Relaxed structures: GaSi on amorphous Al2O3

The learned potential PET-MAD made the oxide and the electrode by melting and quenching. DFT then relaxed the atoms toward forces of 0.1 eV/Å.

A periodic stack of oxide and electrode (Al58Ga37O87Si37), relaxed in r2SCAN:
219
Lattice="10.5 0 0 0 10.5 0 0 0 28.9611" pbc="T T T"
O 0.658 6.856 0.212
Al 1.42 3.121 0.316
O 8.919 5.951 0.281
O 6.259 6.961 0.326
O 8.71 8.527 0.354
Al 8.318 10.352 0.355
O 3.181 2.651 0.629
Al 4.551 1.528 0.792
O 1.728 9.636 0.788
O 10.483 4.082 0.956
O 4.031 10.331 1.004
O 0.644 1.588 1.112
Al 5.005 5.953 1.064
Al 7.303 8.006 1.267
O 3.406 6.524 1.364
O 6.826 9.638 1.411
Al 10.349 5.798 1.522
Al 9.211 2.581 1.686
O 8.48 0.907 1.796
O 5.781 1.662 2.011
Al 2.712 9.819 2.245
O 7.838 3.667 2.305
O 5.745 5.207 2.422
Al 6.916 0.32 2.698
O 1.105 6.312 2.724
Al 0.613 1.078 2.779
O 7.282 7.235 2.848
Al 7.619 5.371 2.934
Al 2.762 6.663 2.973
Al 6.474 2.846 3.134
O 9.336 5.785 3.067
O 2.364 0.778 3.193
O 10.256 2.553 3.27
O 10.433 10.098 3.256
O 2.833 8.411 3.406
O 7.231 1.506 4.046
O 3.309 5.293 3.956
O 6.069 9.601 3.968
O 5.112 3.344 4.144
Al 5.125 5.128 4.116
Al 0.09 6.357 4.185
Al 6.541 7.9 4.293
O 7.05 4.915 4.555
O 5.244 6.802 4.802
Al 0.09 3.225 4.886
Al 10.471 9.657 4.889
Al 2.471 1.058 4.984
O 0.428 7.912 4.955
O 0.686 4.941 5.091
O 4.21 1.15 5.344
O 1.599 2.489 5.313
Al 2.327 8.458 5.253
O 1.62 10.084 5.493
Al 5.242 10.226 5.463
Al 2.459 5.006 5.582
Al 7.845 1.504 5.706
O 9.015 2.994 5.701
O 9.13 10.465 5.748
Al 4.929 2.727 5.798
O 7.479 7.945 5.777
O 2.75 6.794 5.922
O 4.067 8.975 5.852
Al 7.684 4.179 6.036
Al 4.411 7.31 6.347
O 6.693 0.16 6.387
O 6.61 2.794 6.354
O 3.887 4.097 6.359
Al 7.949 9.45 6.544
O 7.868 5.485 7.121
Al 7.222 7.05 7.537
O 5.476 7.105 7.663
Si 3.557 3.573 8.129
O 8.05 8.614 8.072
Si 0.416 6.508 8.404
Si 1.416 4.331 8.499
Si 2.074 8.165 8.63
Si 3.745 1.272 8.663
Ga 9.92 3.036 8.723
Si 1.673 10.458 8.778
Ga 8.873 5.181 8.9
Si 9.918 0.727 9.028
Si 8.143 9.676 9.463
Ga 5.903 0.289 9.738
Ga 5.153 6.934 9.847
Si 4.78 4.477 9.918
Si 7.508 6.501 10.318
Ga 6.492 2.703 10.587
Si 2.462 4.271 10.612
Si 0.617 7.429 10.621
Si 2.046 9.406 10.852
Ga 4.061 2 11.141
Si 8.897 8.165 11.146
Ga 4.45 9.022 11.101
Si 9.995 1.599 11.211
Ga 1.636 2.398 11.917
Si 1.464 5.781 12.067
Si 8.382 2.971 12.24
Ga 7.025 5.145 12.234
Ga 8.493 10.274 12.548
Ga 5.895 0.106 12.742
Ga 0.614 9.852 12.785
Ga 9.855 4.9 13.005
Ga 8.503 7.12 13.532
Ga 4.129 8.421 13.649
Si 3.202 5.984 13.681
Ga 5.249 4.548 13.872
Ga 2.956 1.708 13.976
Si 7.896 2.136 14.406
Si 5.442 1.975 14.51
Ga 0.122 1.608 14.642
Ga 10.186 8.395 14.839
Ga 2.315 9.848 14.809
Si 2.295 4.008 14.956
Ga 6.45 8.532 14.976
Si 6.875 5.934 15.303
Si 10.473 4.604 15.422
Ga 8.334 10.253 15.495
Si 8.225 4.039 15.877
Si 2.851 6.306 16.146
Ga 4.126 8.442 16.393
Si 0.551 6.643 16.461
Ga 0.543 10.109 16.598
Si 5.466 1.564 16.875
Ga 0.375 2.576 17.099
Ga 2.867 3.888 17.325
Ga 6.358 7.34 17.47
Si 7.536 0.562 17.666
Si 4.002 10.442 17.831
Ga 7.568 3.436 18.225
Ga 4.337 5.977 18.331
Si 5.095 3.413 18.386
Ga 8.243 5.91 18.383
Si 0.228 6.324 18.755
Si 0.044 10.405 18.919
Si 7.167 9.068 19.036
Ga 0.962 3.878 19.242
Si 2.232 0.522 19.296
Ga 9.349 2.015 19.282
Ga 2.446 7.053 19.722
Ga 9.471 8.334 19.691
Si 5.086 9.961 19.855
Ga 4.714 1.921 20.249
Si 2.966 9.233 20.683
Si 2.303 2.417 20.791
O 2.069 6.142 21.509
Ga 10.398 2.151 21.616
O 9.704 7.678 21.607
O 5.871 2.045 21.771
Ga 1.204 0.04 21.925
O 5.019 4.833 21.898
O 7.625 4.399 22.162
Al 0.591 6.753 22.315
O 6.756 7.438 22.32
Al 3.539 5.679 22.361
Al 6.501 5.702 22.376
O 7.839 9.938 22.533
Al 6.71 0.709 22.608
Al 8.377 8.315 22.591
Al 9.255 4.047 22.763
Al 6.003 3.375 22.959
O 10.376 5.385 23.21
O 4.104 7.204 23.224
Al 5.422 8.415 23.186
O 5.243 10.218 23.25
O 1.196 7.715 23.66
O 7.152 2.029 23.779
O 2.899 5.103 23.925
O 6.154 5.019 24.086
O 4.531 2.651 24.214
Al 4.262 0.793 24.251
O 8.868 7.801 24.259
O 2.597 0.746 24.635
O 9.085 3.884 24.562
Al 2.596 6.887 24.596
Al 2.966 3.595 24.825
O 6.107 8.003 24.799
Al 0.091 4.871 25.039
Al 8.174 2.515 25.092
Al 5.656 6.283 25.132
Al 0.01 7.791 25.097
O 1.238 3.434 25.186
O 2.923 8.554 25.419
O 0.996 6.326 25.612
O 0.26 9.546 25.597
Al 7.787 7.883 25.694
Al 1.981 10.022 25.676
O 5.181 0.72 25.825
O 9.461 1.541 25.89
O 4.098 6.393 25.887
Al 5.207 2.454 26.106
O 7.736 9.624 26.195
O 6.932 2.699 26.317
O 3.79 3.461 26.434
Al 9.39 10.335 26.438
Al 0.229 2.718 26.46
O 6.857 6.482 26.485
Al 4.014 7.956 26.639
O 9.362 7.594 26.684
O 9.994 4.272 26.912
Al 6.205 10.258 26.914
O 2.227 10.354 27.42
O 4.92 9.196 27.503
O 1.123 2.13 27.798
Al 6.486 5.743 27.992
Al 7.123 2.486 28.126
O 3.03 7.731 28.078
O 7.113 0.635 28.169
O 5.236 2.369 28.243
Al 3.802 3.722 28.203
O 7.316 4.296 28.22
O 9.811 10.447 28.152
Al 9.107 4.311 28.444
Al 9.651 7.372 28.387
O 2.251 4.641 28.525
O 4.86 5.116 28.493
Al 3.224 9.453 28.588
Al 0.949 0.453 28.651
O 8.778 2.585 28.863
Al 2.292 6.366 28.852

A periodic stack of oxide and electrode (Al58Ga37O87Si37), relaxed in r2SCAN:
219
Lattice="10.5 0 0 0 10.5 0 0 0 28.6961" pbc="T T T"
O 7.562 10.345 0.014
O 9.853 0.821 0.077
O 4.868 0.881 0.102
O 2.318 1.712 0.32
O 7.167 2.577 0.411
O 6.752 7.577 0.373
O 2.2 9.803 0.464
Al 2.164 7.883 0.622
O 4.018 7.963 0.83
Al 8.264 1.244 0.923
Al 0.366 9.965 0.862
O 10.476 3.173 1.057
Al 1.168 4.693 1.145
O 5.036 3.71 1.166
Al 6.814 4.295 1.233
O 2.249 6.24 1.365
O 0.613 8.305 1.58
Al 2.575 0.666 1.757
O 10.163 5.463 1.806
Al 7.142 7.377 2.09
Al 9.565 3.855 2.346
O 6.519 5.766 2.324
O 0.896 0.486 2.361
Al 3.755 3.496 2.384
O 2.13 4.118 2.465
Al 10.43 7.027 2.533
Al 4.423 8.428 2.452
O 8.71 1.073 2.571
O 7.87 3.846 2.611
O 3.607 1.796 2.723
O 6.147 8.678 2.765
O 8.727 7.483 2.92
Al 2.717 5.805 3.082
O 3.555 9.815 3.127
Al 10.201 1.301 3.421
O 3.936 7.123 3.542
O 1.201 6.615 3.708
O 10.236 3.107 3.796
O 4.03 4.603 3.758
Al 7.216 5.016 3.894
O 6.058 0.679 4.091
Al 4.282 0.966 4.086
Al 6.419 9.5 4.348
O 8.868 5.388 4.663
O 6.741 6.648 4.716
Al 8.444 7.248 4.765
O 6.323 3.896 4.88
O 10.335 0.53 5.002
Al 5.035 6.981 4.994
O 7.927 9.053 5.03
Al 3.279 9.202 5.015
Al 6.54 2.14 5.132
Al 10.103 4.211 5.195
O 5.029 8.755 5.227
O 4.73 2.239 5.348
O 3.22 0.378 5.367
Al 4.451 4.056 5.4
Al 1.039 7.006 5.429
O 10 7.888 5.438
Al 9.479 9.616 5.644
O 2.307 8.076 5.788
O 0.843 5.323 5.892
O 7.911 1.771 6.072
O 4.397 5.775 6.091
O 2.971 3.448 6.343
O 0.053 3.078 6.459
Al 0.067 1.297 6.733
Al 3.386 1.662 6.654
Al 1.472 4.08 7.074
O 9.783 10.214 7.248
O 1.761 1.254 7.258
Ga 7.69 2.046 7.93
Si 4.306 5.775 7.877
Ga 5.32 1.302 8.444
Ga 5.874 3.973 8.501
Ga 9.635 8.807 8.518
Si 5.244 7.708 8.794
Si 7.57 7.713 8.764
Ga 7.987 5.338 8.934
Ga 1.958 5.607 8.919
Ga 1.661 1.47 9.198
Si 9.743 2.098 9.266
Si 0.999 7.755 9.503
Ga 3.776 2.538 10.022
Si 2.182 9.711 10.001
Si 9.595 4.197 10.236
Si 5.8 5.837 10.212
Si 4.308 9.032 10.543
Si 5.964 0.174 10.593
Si 7.845 9.23 10.67
Ga 3.59 5.009 10.799
Ga 9.381 0.591 11.047
Ga 1.052 4.6 11.5
Ga 0.004 7.407 11.762
Ga 8.445 3.022 12.043
Ga 1.145 10.438 12.078
Si 6.433 1.632 12.414
Si 4.435 2.938 12.404
Ga 6.553 6.226 12.458
Si 8.214 7.928 12.591
Ga 4.651 7.905 12.655
Ga 0.685 2.367 12.772
Ga 1.766 6.151 13.313
Ga 4.26 5.292 13.412
Ga 3.111 1.31 13.551
Si 1.26 8.622 13.62
Ga 7.918 4.854 13.951
Si 3.457 9.422 14.047
Si 7.456 0.802 14.416
Ga 9.335 2.434 14.625
Si 8.261 9.096 14.631
Ga 10.272 5.326 14.676
Si 10.448 9.248 15.423
Ga 2.582 4.964 15.485
Ga 5.611 5.071 15.523
Ga 3.278 2.501 15.767
Si 3.406 9.009 16.315
Si 7.939 3.975 16.376
Si 6.539 0.855 16.545
Ga 0.425 3.528 16.52
Ga 0.019 0.898 16.646
Si 7.601 8.178 16.756
Si 5.545 2.93 16.864
Si 8.974 6.159 16.893
Si 2.601 6.839 17.05
Si 2.494 0.587 17.139
Si 0.378 7.571 17.056
Si 5.474 9.323 17.233
Ga 5.626 6.525 17.752
Si 8.405 0.971 18.005
Ga 0.655 4.844 18.718
Si 8.375 9.278 18.753
Ga 8.577 4.893 19.068
Ga 0.241 8.968 19.084
Ga 3.867 1.122 19.181
Si 5.432 2.911 19.159
Ga 1.331 0.886 19.39
Si 2.656 6.038 19.362
Si 4.706 9.323 19.502
Si 7.804 2.583 19.646
Ga 10.356 2.911 20.037
Ga 2.452 8.387 20.049
Si 6.808 6.145 20.131
Ga 4.691 4.922 20.196
Si 6.771 8.454 20.22
Al 3.215 0.441 21.629
O 7.366 8.58 21.845
O 2.072 9.55 21.829
O 4.535 1.759 21.852
O 7.34 0.727 21.993
O 10.06 3.218 21.993
Al 8.663 2.044 22.128
O 4.479 4.384 22.134
O 9.787 0.597 22.172
O 2.14 1.751 22.423
Al 8.444 9.882 22.422
O 4.584 9.925 22.492
Al 5.732 0.789 22.624
Al 7.23 6.884 22.578
Al 0.597 10.015 22.608
Al 3.564 2.941 22.687
O 9.912 8.689 22.802
O 5.396 7.039 22.934
Al 0.96 2.952 22.963
O 2.191 4.187 23.232
O 7.09 5.096 23.242
Al 5.344 5.312 23.275
Al 4.559 8.484 23.439
O 8.285 2.446 23.932
O 6 1.315 24.249
O 7.886 7.352 24.236
O 8.166 9.904 24.229
Al 8.117 4.186 24.361
Al 9.27 8.435 24.413
O 0.91 10.342 24.389
O 3.886 2.79 24.509
O 3.145 8.434 24.493
O 0.555 2.623 24.651
Al 3.108 4.348 24.728
O 9.589 4.938 24.887
O 4.651 5.232 24.916
O 5.505 8.962 24.872
Al 7.653 0.992 25.017
Al 1.637 8.942 25.183
Al 0.286 1.117 25.487
O 0.157 8.001 25.46
Al 6.847 8.072 25.494
Al 5.026 1.893 25.641
Al 0.346 4.075 25.644
O 1.942 4.909 25.888
Al 4.088 9.393 25.939
O 7.284 4.294 25.958
O 9.182 0.703 26.093
O 3.937 0.654 26.283
O 6.558 0.992 26.522
Al 5.607 4.976 26.474
O 6.359 6.715 26.607
O 8.05 8.591 26.709
O 2.412 9.369 26.678
O 1.247 1.375 26.9
O 5.068 3.261 26.968
O 10.023 3.485 27.12
Al 8.615 4.555 27.158
Al 0.047 7.535 27.175
O 9.328 6.283 27.377
O 5.137 8.972 27.359
Al 2.534 5.505 27.503
Al 8.912 10.124 27.512
Al 2.641 0.489 27.63
O 4.272 5.903 27.591
O 1.634 7.036 27.756
Al 7.736 6.954 27.759
Al 6.01 10.459 27.86
O 10.199 9.013 28.049
Al 5.112 7.41 28.207
Al 0.743 2.469 28.307
O 1.785 4.174 28.304
O 7.449 5.106 28.436
Al 5.422 2.513 28.574

A periodic stack of oxide and electrode (Al58Ga37O87Si37), relaxed in r2SCAN:
219
Lattice="10.5 0 0 0 10.5 0 0 0 28.9872" pbc="T T T"
O 8.652 8.478 0.206
O 0.583 0.564 0.265
O 6.138 0.24 0.385
O 5.963 7.522 0.357
O 8.298 1.858 0.454
Al 6.832 9.029 0.47
Al 6.734 6.021 0.7
Al 9.645 7.178 0.931
Al 9.787 1.305 1.151
Al 3.713 6.125 1.25
Al 2.077 1.364 1.296
O 5.315 5.191 1.472
Al 2.048 8.664 1.561
O 8.207 6.383 1.694
Al 7.129 0.945 1.806
O 0.632 7.558 1.846
O 3.019 2.682 1.884
O 2.433 5.29 2.116
O 0.529 1.995 2.239
O 3.465 7.715 2.194
O 2.289 10.311 2.23
O 6.227 2.342 2.298
O 6.945 9.595 2.267
O 8.844 0.775 2.604
Al 5.697 3.908 2.762
Al 1.208 6.141 3.088
Al 2.687 3.716 3.19
O 10.041 5.502 3.379
Al 8.335 5.97 3.397
Al 10.141 1.364 3.639
O 7.117 4.645 3.665
O 4.307 4.274 3.834
Al 2.351 0.321 3.913
Al 6.885 8.908 3.853
Al 3.672 7.874 4.03
O 8.144 7.627 4.102
O 1.79 7.398 4.243
O 1.588 4.615 4.294
O 5.495 7.908 4.305
O 0.632 0.1 4.441
O 2.678 1.972 4.402
O 9.759 2.705 4.629
O 3.426 9.613 4.611
Al 10.415 4.36 4.774
O 6.936 10.254 5.157
Al 4.194 5.002 5.433
O 5.347 2.354 5.47
Al 7.25 4.407 5.466
O 8.72 5.478 5.493
O 3.772 6.723 5.538
Al 3.666 2.261 5.828
Al 8.648 7.26 5.784
Al 6.71 1.448 5.891
O 5.867 5.382 5.961
Al 1.384 7.458 5.973
O 10.138 8.162 5.968
Al 0.239 9.874 6.034
Al 5.469 7.208 6.096
O 7.799 2.841 6.166
O 3.223 3.906 6.413
Al 3.45 9.731 6.403
Al 9.57 2.475 6.499
O 0.219 3.852 6.503
O 7.187 7.863 6.559
O 1.807 9.101 6.571
O 9.802 0.706 6.672
O 4.907 8.87 6.822
Al 6.553 9.483 6.794
O 3.389 0.892 6.905
O 1.486 6.196 7.15
Al 1.694 4.436 7.266
O 6.667 0.59 7.481
Ga 7.873 5.88 8.815
Ga 9.714 0.793 8.914
Ga 2.775 1.013 8.85
Si 5.145 6.437 8.937
Si 7.188 0.835 9.144
Ga 1.501 6.82 9.22
Ga 9.466 3.437 9.251
Si 2.168 3.332 9.36
Ga 9.546 7.972 9.389
Ga 6.638 3.294 9.457
Ga 1.212 9.671 9.517
Si 4.298 4.273 9.735
Ga 3.67 8.293 9.963
Si 7.494 9.222 10.12
Ga 4.906 0.747 10.449
Si 9.857 5.723 10.598
Ga 0.883 2.401 11.194
Si 5.726 6.31 11.209
Ga 8.849 2.482 11.739
Si 1.309 0.062 11.822
Ga 7.739 4.841 11.827
Si 7.935 0.272 11.943
Ga 4.798 3.082 11.911
Ga 3.556 5.619 11.912
Si 7.126 7.907 12.107
Ga 1.094 5.346 12.318
Si 9.435 7.451 12.317
Ga 3.18 8.717 12.453
Si 9.88 9.718 12.837
Ga 5.823 0.438 13.187
Ga 3.054 0.827 13.435
Ga 0.22 3.273 13.579
Ga 5.855 4.49 13.805
Ga 3.053 3.511 13.855
Si 6.184 8.576 14.149
Ga 8.307 3.905 14.358
Ga 10.051 6.089 14.376
Ga 2.52 6.128 14.451
Si 6.446 2.148 14.829
Ga 2.127 8.939 14.809
Ga 4.954 6.583 14.873
Si 10.056 9.298 15.084
Si 0.843 2.25 15.728
Si 7.965 8.361 15.713
Si 4.44 2.88 15.84
Ga 4.543 9.424 16.035
Ga 2.872 1.006 16.247
Si 9.772 0.68 16.334
Si 0.907 6.191 16.45
Si 7.558 1.247 16.653
Si 8.676 4.457 16.778
Ga 3.095 7.37 16.804
Si 0.433 4.055 17.138
Si 7.87 6.578 17.185
Si 6.691 9.702 17.252
Si 5.511 6.297 17.39
Si 4.612 4.14 17.805
Si 7.933 2.824 18.27
Si 10.393 10.339 18.443
Si 2.24 0.116 18.521
Ga 0.836 6.814 18.887
Ga 8.986 8.188 18.904
Ga 2.978 8.365 19.155
Si 9.623 1.781 19.545
Si 6.089 3.365 19.491
Si 0.462 3.879 19.475
Si 2.882 3.938 19.485
Si 5.389 7.4 19.476
Si 6.668 9.424 19.635
Ga 5.342 1.088 19.894
Si 3.044 1.607 20.106
Ga 9.291 5.792 20.236
Ga 6.704 5.54 20.406
Ga 3.349 6.134 20.442
O 8.941 1.19 21.019
Al 8.358 9.876 21.561
O 10.059 9.273 21.968
Al 8.075 2.064 22.309
O 9.479 6.041 22.268
O 3.163 6.516 22.329
O 2.524 9.817 22.298
O 6.671 5.848 22.381
O 4.878 1.185 22.611
Al 3.018 1.29 22.562
O 1.119 1.544 22.576
O 5.158 8.688 22.579
O 6.882 3.313 22.651
Al 3.36 8.312 22.721
O 7.905 8.361 22.747
Al 0.852 10.264 22.652
O 7.456 0.437 22.779
O 9.285 3.3 22.773
Al 8.108 4.804 22.824
Al 9.575 7.734 22.813
O 3.664 3.512 22.894
Al 6.411 7.46 22.97
Al 5.266 2.864 23.198
Al 5.821 10.306 23.157
Al 0.426 2.992 23.337
Al 2.914 5.026 23.444
O 1.108 4.654 23.614
O 0.09 7.416 24.273
O 2.976 8.102 24.422
O 0.651 10.003 24.368
O 2.97 1.141 24.455
O 8.472 5.405 24.486
Al 10.332 5.665 24.516
O 6.034 7.206 24.717
O 5.477 10.16 24.842
O 5.587 2.451 24.897
O 3.681 5.457 24.931
O 0.368 2.401 24.98
Al 4.213 7.051 25.229
Al 1.435 0.8 25.331
Al 1.308 8.492 25.304
Al 4.436 1.152 25.465
Al 7.201 6.109 25.561
O 0.03 5.102 26.206
O 6.228 4.931 26.276
Al 5.396 3.472 26.359
Al 5.591 9.375 26.441
O 2.071 9.799 26.373
O 3.813 2.717 26.544
Al 0.222 3.21 26.572
O 1.711 7.178 26.592
O 4.438 8.014 26.722
O 8.343 6.785 26.766
O 4.761 0.309 27.014
O 1.175 1.538 27.009
O 10.165 9.235 27.012
O 9.117 3.427 27.326
O 7.068 9.184 27.31
Al 8.665 8.48 27.393
Al 9.086 5.294 27.542
Al 2.547 2.498 27.673
O 1.543 3.935 27.726
Al 1.367 5.748 27.665
Al 2.928 7.93 27.658
Al 1.005 10.115 27.797
O 6.069 2.63 27.857
Al 7.702 3.101 28.372
Al 5.033 1.231 28.465
O 10.301 6.089 28.619
O 2.931 6.371 28.625
O 7.656 4.863 28.684
O 3.253 1.39 28.831
O 2.127 8.983 28.817

A periodic stack of oxide and electrode (Al58Ga37O87Si37), relaxed in r2SCAN:
219
Lattice="10.5 0 0 0 10.5 0 0 0 28.4108" pbc="T T T"
O 8.083 2.829 0.135
O 8.324 0.102 0.255
O 9.082 5.42 0.271
Al 5.035 4.817 0.481
O 5.43 3.02 0.674
Al 7.784 6.668 0.719
O 6 6.224 0.801
O 3.297 4.99 0.931
O 3.912 8.172 0.912
O 4.73 0.383 1.133
Al 2.281 7.283 1.223
Al 3.097 9.86 1.329
Al 0.871 1.788 1.366
O 0.824 6 1.438
Al 7.014 2.833 1.566
O 7.19 8.269 1.608
Al 8.667 0.3 1.924
O 1.658 3.228 1.861
Al 5.45 7.734 1.85
O 2.265 0.842 1.973
O 1.678 8.816 2.009
O 7.147 1.179 2.405
O 9.942 1.49 2.387
Al 2.217 4.849 2.462
O 8.395 6.292 2.455
O 9.428 9.344 2.479
O 6.89 4.103 2.682
Al 5.534 0.419 2.79
Al 10.124 5.898 2.793
O 2.876 6.554 2.836
Al 8.36 8.044 2.989
O 5.181 9.211 2.969
Al 2.846 2.242 3.059
Al 0.57 8.855 3.446
O 3.404 3.921 3.467
O 5.713 6.874 3.464
O 4.423 1.519 3.61
O 0.693 4.864 3.73
Al 6.768 5.45 3.775
O 9.993 7.381 3.839
Al 10.478 1.413 4.07
O 1.619 1.94 4.332
Al 3.191 7.151 4.45
Al 5.908 8.555 4.479
O 0.092 10.217 4.51
O 7.684 8.2 4.646
O 1.764 8.163 4.734
O 6.179 0.057 4.854
O 9.152 1.921 5.113
Al 4.024 4.313 5.064
O 5.696 4.769 5.145
O 8.039 5.526 5.113
Al 4.831 1.464 5.382
Al 1.128 4.922 5.444
O 2.838 5.631 5.431
O 4.388 8.191 5.377
Al 7.555 1.07 5.509
Al 9.038 7.034 5.515
O 6.432 2.367 5.817
O 3.703 2.831 5.942
O 3.407 0.436 6.014
Al 2.141 1.858 6.068
Al 7.089 4.11 6.116
O 0.168 6.184 6.163
Al 10.061 10.194 6.206
Al 1.046 7.719 6.313
O 1.01 3.436 6.378
O 9.963 8.469 6.416
Al 3.678 9.303 6.605
O 8.402 0.088 6.682
O 0.61 1.026 6.741
Al 9.98 2.552 6.818
O 8.601 3.668 6.99
O 2.287 8.437 7.3
Ga 6.54 7.109 7.952
Ga 7.81 9.688 8.305
Si 5.355 9.722 8.433
Si 5.826 4.019 8.645
Ga 4.071 5.852 8.641
Ga 8.265 4.222 8.856
Ga 5.139 1.639 8.951
Ga 2.133 4.221 8.99
Ga 9.003 6.983 9.103
Ga 2.918 8.218 9.238
Ga 9.601 1.819 9.424
Si 2.776 1.899 9.495
Ga 9.643 9.566 10.006
Ga 1.548 10.309 10.026
Ga 10.373 4.425 10.088
Ga 0.806 7.027 10.466
Si 6.953 7.141 10.599
Si 5.637 5.248 10.697
Ga 7.345 1.318 10.77
Ga 5.614 9.27 10.854
Ga 3.264 6.215 11.152
Si 3.622 1.98 11.68
Ga 0.079 1.88 11.805
Ga 3.419 10.134 11.898
Ga 7.994 9.52 12.058
Si 0.313 9.893 12.533
Si 8.073 7.197 12.645
Ga 10.147 4.35 12.739
Si 5.758 2.401 12.799
Ga 10.473 7.21 12.821
Ga 4.176 7.982 12.85
Si 5.26 4.658 12.985
Si 8.283 2.49 13.163
Si 2.926 5.051 13.202
Si 1.97 2.942 13.299
Si 2.195 9.296 13.923
Si 9.073 0.419 14.064
Si 6.701 6.108 14.146
Ga 1.946 6.882 14.495
Si 5.376 1.043 14.691
Si 5.632 8.019 14.835
Si 7.053 9.917 15.024
Si 3.287 0.316 15.358
Ga 10.248 4.366 15.401
Ga 9.942 7.268 15.393
Ga 7.845 3.21 15.544
Si 1.951 2.225 15.561
Si 8.084 5.646 15.897
Si 10.478 0.896 16
Ga 5.5 2.869 16.255
Si 2.737 6.149 16.633
Si 0.179 9.146 16.693
Si 3.389 3.849 16.91
Si 4.519 7.715 16.929
Si 8.785 1.829 17.328
Si 7.503 10.351 17.284
Si 3.692 9.882 17.489
Ga 0.319 4.309 17.853
Si 5.527 0.711 17.997
Ga 7.417 5.418 18.168
Ga 8.869 8.709 18.426
Si 1.723 6.416 18.708
Si 5.556 6.887 18.889
Ga 1.072 8.724 18.906
Ga 9.643 6.395 19.014
Ga 1.73 2.672 19.071
Si 8.085 3.192 19.139
Ga 2.25 0.289 19.306
Si 3.861 3.775 19.378
Ga 6.146 9.145 19.478
Si 5.814 2.368 19.599
Si 3.65 6.031 20.046
O 9.661 5.806 20.831
Ga 8.946 9.515 20.797
Ga 6.749 0.613 21.056
Al 9.052 4.167 21.161
O 2.836 0.313 21.405
O 10.369 0.182 21.616
O 1.311 8.019 21.911
Al 1.396 9.812 21.894
O 10.29 3.135 22.098
Al 10.358 6.839 22.131
O 9.079 8.209 22.244
O 7.724 4.336 22.293
Al 2.706 6.775 22.251
Al 3.714 1.512 22.377
Al 9.598 1.518 22.432
O 7.859 1.711 22.412
O 1.331 5.624 22.393
O 5.099 2.747 22.593
O 2.614 2.943 22.851
Al 1.147 3.961 22.9
O 6.535 6.968 22.855
Al 6.82 3.025 23.186
O 3.795 8.069 23.182
O 3.888 5.57 23.275
Al 7.74 8.216 23.433
Al 4.028 3.866 23.474
O 9.486 5.921 23.475
Al 7.667 5.66 23.556
O 1.674 10.079 23.686
Al 5.003 6.86 23.752
O 7.218 9.766 23.845
O 4.139 0.597 23.948
O 9.672 0.954 24.136
Al 3.316 9.493 24.101
O 6.538 4.49 24.335
Al 7.934 0.598 24.637
O 0.803 4.261 24.605
O 6.716 1.888 24.689
Al 0.644 0.36 24.889
Al 0.037 5.917 24.897
O 7.885 7.171 24.885
Al 5.037 1.632 25.139
O 4.416 3.312 25.114
O 1.089 7.261 25.059
O 5.326 6.545 25.47
O 1.326 1.78 25.758
Al 5.511 4.737 25.836
O 3.346 8.906 25.774
Al 0.492 3.361 26.072
O 8.279 0.234 26.342
Al 6.887 7.049 26.336
Al 1.662 8.254 26.348
O 0.867 9.874 26.329
O 9.825 5.471 26.421
O 9.333 2.913 26.476
O 4.92 0.855 26.744
O 6.997 5.162 26.857
O 6.012 8.865 26.984
Al 4.399 9.581 27.051
O 4.396 4.593 27.239
Al 1.705 0.817 27.267
Al 8.528 4.344 27.336
O 1.228 4.309 27.438
Al 7.652 9.442 27.5
Al 8.939 1.488 27.591
O 8.061 7.686 27.613
O 1.496 7.256 27.85
O 2.914 2.222 27.925
Al 2.847 3.993 27.924
Al 0.271 5.825 28.005
O 2.874 10.115 27.954
O 0.253 1.333 28.209
Al 4.537 1.646 28.337
